Cubic V4SnTe8 from first principles

This crystal was derived from V4SiSe8 (F-43m; itself a constructed crystal) by replacing Se by Te, then replacing Si by Sn.

Our DFT code relaxed the cell in PBEsol, with our DFT code's soft PAW datasets, plane waves to 420 eV, Gaussian smearing of 0.1 eV. That geometry also served for the hybrid HSE06 (VASP). A copy was also relaxed with the machine-learned potential SevenNet-l3i5.

Computing times, on virtual CPUs of a shared AMD EPYC server
Method | k-points | One run
PBEsol (our DFT code) | 5×5×5 | 74 s on 1 CPU
r2SCAN (our DFT code) | 5×5×5 | 77 s on 1 CPU
HSE06 (VASP) | 3×3×3 | not given
SevenNet-l3i5 | n/a | under 1 s on 1 CPU
PBEsol+DMFT (w2dynamics) | 6×6×6 | not given
One run is the wall time to compute the 13-atom cell from scratch, at fixed geometry with those k-points, plus any analysis of its bands, orbitals and charges, which differs between methods. DMFT's k-points and times are for primitive cells, which can have fewer atoms, and one run covers its bands and all the iterations of its loop.

Bulk V4SnTe8 was computed with parallel spins. At its relaxed geometry under PBEsol, the lower of two antiparallel starts ends within 15 meV per magnetic atom, so the true order is left open.

data_V4SnTe8
_symmetry_space_group_name_H-M 'F-43m'
_symmetry_Int_Tables_number 216
_cell_length_a 10.961
_cell_length_b 10.961
_cell_length_c 10.961
_cell_angle_alpha 90
_cell_angle_beta 90
_cell_angle_gamma 90
loop_
_atom_site_label
_atom_site_fract_x
_atom_site_fract_y
_atom_site_fract_z
Sn1 0 0 0
V1 0.1005 0.1005 0.3995
Te1 0.1441 0.1441 0.1441
Te2 0.1331 0.1331 0.6331

Property | Method and value
Formation energy (eV/atom) | PBEsol gives −0.283, SevenNet-l3i5 gives −0.336
Spin moment per atom (μB) | PBEsol gives 0.32, HSE06 gives 0.61
Volume per atom (Å³) | PBEsol gives 25.32, SevenNet-l3i5 gives 28.28
Bulk modulus (GPa) | PBEsol gives 55, SevenNet-l3i5 gives 34

It has no band gap in PBEsol, and the states at the Fermi level are mainly V d. The hybrid HSE06 in our DFT code has no result, as its electronic state failed the program's own checks. The hybrid HSE03 in our DFT code has no result, as its electronic state failed the program's own checks. Dynamical mean-field theory (PBEsol+DMFT in w2dynamics; U = 4.9 eV and J = 0.64 eV on V d; a static U of 2 eV on Te p) describes the paramagnet at 600 K. Such results depend on U and J, and some true Mott insulators stay metals. The paramagnet is a metal whose quasiparticles are damped, so its mass enhancement is rough. It has a mass enhancement of 2.8 and unscreened d moments of up to 1.3 μB.

At 0 K, PBEsol finds no imaginary vibration at the zone centre, though r2SCAN in our DFT code finds it unstable, with imaginary vibration at the zone centre (down to 456i cm⁻¹).